Relaxed structures: P4/mmm CoPt(100) on P-43m Cu3VS4(110)

4 cells of CoPt(100) on 1 of Cu3VS4(110), with [010] along [001]; the film is strained by +1.8% and +0.0% in the plane and −1.0% along its normal. The learned potential PET-MAD placed the film on the substrate, for up to three pairs of terminations. DFT then relaxed up to 6 Å on each side of the interface, with the rest of the substrate held and the rest of the film rigid, and the same atoms of each slab alone.

The interface (20 Co, 18 Cu, 20 Pt, 24 S and 6 V atoms), relaxed in r2SCAN+rVV10:
88
Lattice="5.3421 0 0 0 7.5549 0 0 0 48" pbc="T T F"
S 3.956 0.12 6.748
Cu 2.902 1.986 7.111
S 1.426 5.793 8.52
Cu 0 0.023 8.559
S 1.362 1.861 8.643
V 2.669 7.538 8.555
Cu 2.628 5.657 10.448
S 3.94 7.523 10.36
Cu 2.695 1.869 10.486
S 3.943 3.78 10.565
S 1.397 1.975 12.363
Cu 0 3.777 12.363
V 2.671 3.777 12.363
S 1.397 5.58 12.363
S 3.945 3.777 14.165
S 3.945 0 14.339
Cu 2.671 1.889 14.252
Cu 2.671 5.666 14.252
Cu 0 0 16.141
V 2.671 0 16.141
S 1.397 1.802 16.141
S 1.397 5.753 16.141
S 3.945 0 17.943
Cu 2.671 1.889 18.03
Cu 2.671 5.666 18.03
S 3.945 3.777 18.116
S 1.397 1.975 19.918
Cu 0 3.777 19.918
V 2.671 3.777 19.918
S 1.397 5.58 19.918
S 3.945 3.777 21.72
Cu 2.671 1.889 21.807
Cu 2.671 5.666 21.807
S 3.945 0 21.894
S 1.385 1.812 23.682
S 1.385 5.739 23.682
V 2.647 7.553 23.678
Cu 5.336 7.553 23.684
S 3.911 7.551 25.46
Cu 2.628 1.909 25.587
Cu 2.629 5.638 25.586
S 3.788 3.773 26.044
S 1.026 2.005 27.259
S 1.026 5.533 27.258
V 2.401 3.769 27.836
Cu 5.036 3.768 27.955
Cu 0.284 7.546 28.109
S 3.346 7.545 28.433
Co 1.579 1.83 29.434
Co 1.579 5.704 29.434
Co 4.201 1.856 29.462
Co 4.2 5.678 29.462
Pt 2.833 3.767 30.541
Pt 0.159 3.767 30.573
Pt 0.198 7.544 30.725
Pt 2.862 7.544 30.762
Co 1.457 1.899 32.029
Co 1.457 5.635 32.029
Co 4.133 1.899 32.052
Co 4.133 5.635 32.052
Pt 0.095 3.767 33.307
Pt 2.767 3.767 33.303
Pt 0.089 7.544 33.35
Pt 2.762 7.544 33.352
Co 1.423 1.878 34.656
Co 4.093 1.878 34.656
Co 1.423 5.655 34.656
Co 4.093 5.655 34.656
Pt 0.087 3.767 35.979
Pt 2.758 3.767 35.979
Pt 0.087 7.544 35.979
Pt 2.758 7.544 35.979
Co 1.423 1.878 37.302
Co 4.093 1.878 37.302
Co 1.423 5.655 37.302
Co 4.093 5.655 37.302
Pt 0.087 3.767 38.625
Pt 2.758 3.767 38.625
Pt 0.087 7.544 38.625
Pt 2.758 7.544 38.625
Co 1.423 1.878 39.948
Co 4.093 1.878 39.948
Co 1.423 5.655 39.948
Co 4.093 5.655 39.948
Pt 0.087 3.767 41.271
Pt 2.758 3.767 41.271
Pt 0.087 7.544 41.271
Pt 2.758 7.544 41.271

The strained slab of P4/mmm CoPt(100) alone (20 Co and 20 Pt atoms), relaxed in r2SCAN+rVV10:
40
Lattice="5.3421 0 0 0 7.5549 0 0 0 25.6" pbc="T T F"
Co 1.435 1.877 7.102
Co 4.106 1.877 7.102
Co 1.435 5.655 7.102
Co 4.106 5.655 7.102
Pt 0.096 3.766 8.11
Pt 2.767 3.766 8.11
Pt 0.096 7.543 8.11
Pt 2.767 7.543 8.11
Co 1.44 1.877 9.549
Co 4.111 1.877 9.549
Co 1.44 5.655 9.549
Co 4.111 5.655 9.549
Pt 0.094 3.766 10.823
Pt 2.765 3.766 10.824
Pt 0.094 7.543 10.824
Pt 2.765 7.543 10.824
Co 1.443 1.877 12.139
Co 4.114 1.877 12.139
Co 1.443 5.655 12.139
Co 4.114 5.655 12.139
Pt 0.107 3.766 13.461
Pt 2.778 3.766 13.461
Pt 0.107 7.543 13.461
Pt 2.778 7.543 13.461
Co 1.443 1.877 14.785
Co 4.114 1.877 14.785
Co 1.443 5.655 14.785
Co 4.114 5.655 14.785
Pt 0.107 3.766 16.108
Pt 2.778 3.766 16.108
Pt 0.107 7.543 16.108
Pt 2.778 7.543 16.108
Co 1.443 1.877 17.431
Co 4.114 1.877 17.431
Co 1.443 5.655 17.431
Co 4.114 5.655 17.431
Pt 0.107 3.766 18.754
Pt 2.778 3.766 18.754
Pt 0.107 7.543 18.754
Pt 2.778 7.543 18.754

The interface (20 Co, 18 Cu, 20 Pt, 24 S and 6 V atoms), relaxed in r2SCAN+rVV10:
88
Lattice="5.3421 0 0 0 7.5549 0 0 0 48" pbc="T T F"
S 3.956 0.12 6.652
Cu 2.902 1.986 7.014
S 1.426 5.793 8.424
Cu 0 0.023 8.463
S 1.362 1.861 8.546
V 2.669 7.538 8.458
S 3.94 7.523 10.264
Cu 2.695 1.869 10.39
Cu 2.628 5.657 10.352
S 3.943 3.78 10.468
S 1.397 1.975 12.267
Cu 0 3.777 12.267
V 2.671 3.777 12.267
S 1.397 5.58 12.267
S 3.945 3.777 14.069
S 3.945 0 14.242
Cu 2.671 1.889 14.156
Cu 2.671 5.666 14.156
Cu 0 0 16.044
V 2.671 0 16.044
S 1.397 1.802 16.044
S 1.397 5.753 16.044
S 3.945 0 17.846
Cu 2.671 1.889 17.933
Cu 2.671 5.666 17.933
S 3.945 3.777 18.02
S 1.397 1.975 19.822
Cu 0 3.777 19.822
V 2.671 3.777 19.822
S 1.397 5.58 19.822
S 3.945 3.777 21.624
Cu 2.671 1.889 21.711
Cu 2.671 5.666 21.711
S 3.945 0 21.797
Cu 0.053 0 23.562
S 1.445 1.803 23.612
S 1.443 5.75 23.61
V 2.715 7.554 23.613
Cu 2.871 1.934 25.375
S 4.126 3.775 25.404
Cu 2.87 5.615 25.37
S 4.061 7.551 25.414
Cu 0.352 3.777 26.923
S 1.644 1.946 27.272
S 1.646 5.609 27.266
V 2.987 3.78 27.421
Cu 3.53 0.029 27.77
S 4.657 3.809 28.993
Pt 5.052 1.428 29.355
Pt 5.05 6.182 29.35
Pt 2.377 1.78 29.475
Pt 2.375 5.817 29.468
Co 1.042 3.798 30.751
Co 3.608 3.796 30.907
Co 1.157 0.02 30.995
Co 3.684 0.02 30.999
Pt 2.446 1.943 32.15
Pt 5.127 1.935 32.113
Pt 2.447 5.651 32.147
Pt 5.127 5.66 32.111
Co 1.165 0.019 33.492
Co 3.844 0.019 33.468
Co 1.155 3.797 33.506
Co 3.832 3.797 33.493
Pt 2.53 1.908 34.786
Pt 5.201 1.908 34.786
Pt 2.53 5.686 34.786
Pt 5.201 5.686 34.786
Co 1.194 0.019 36.109
Co 3.865 0.019 36.109
Co 1.194 3.797 36.109
Co 3.865 3.797 36.109
Pt 2.53 1.908 37.432
Pt 5.201 1.908 37.432
Pt 2.53 5.686 37.432
Pt 5.201 5.686 37.432
Co 1.194 0.019 38.755
Co 3.865 0.019 38.755
Co 1.194 3.797 38.755
Co 3.865 3.797 38.755
Pt 2.53 1.908 40.078
Pt 5.201 1.908 40.078
Pt 2.53 5.686 40.078
Pt 5.201 5.686 40.078
Co 1.194 0.019 41.402
Co 3.865 0.019 41.402
Co 1.194 3.797 41.402
Co 3.865 3.797 41.402

The strained slab of P4/mmm CoPt(100) alone (20 Co and 20 Pt atoms), relaxed in r2SCAN+rVV10:
40
Lattice="5.3421 0 0 0 7.5549 0 0 0 25.6" pbc="T T F"
Pt 2.636 1.907 6.886
Pt 5.307 1.907 6.886
Pt 2.636 5.684 6.886
Pt 5.307 5.684 6.886
Co 1.3 0.018 8.169
Co 3.971 0.018 8.169
Co 1.3 3.796 8.169
Co 3.971 3.796 8.169
Pt 2.636 1.907 9.512
Pt 5.307 1.907 9.512
Pt 2.636 5.684 9.512
Pt 5.307 5.684 9.512
Co 1.302 0.018 10.857
Co 3.973 0.018 10.857
Co 1.302 3.796 10.857
Co 3.973 3.796 10.857
Pt 2.636 1.907 12.139
Pt 5.307 1.907 12.139
Pt 2.636 5.684 12.139
Pt 5.307 5.684 12.139
Co 1.301 0.018 13.461
Co 3.972 0.018 13.461
Co 1.301 3.796 13.461
Co 3.972 3.796 13.461
Pt 2.636 1.907 14.785
Pt 5.307 1.907 14.785
Pt 2.636 5.684 14.785
Pt 5.307 5.684 14.785
Co 1.301 0.018 16.108
Co 3.972 0.018 16.108
Co 1.301 3.796 16.108
Co 3.972 3.796 16.108
Pt 2.636 1.907 17.431
Pt 5.307 1.907 17.431
Pt 2.636 5.684 17.431
Pt 5.307 5.684 17.431
Co 1.301 0.018 18.754
Co 3.972 0.018 18.754
Co 1.301 3.796 18.754
Co 3.972 3.796 18.754
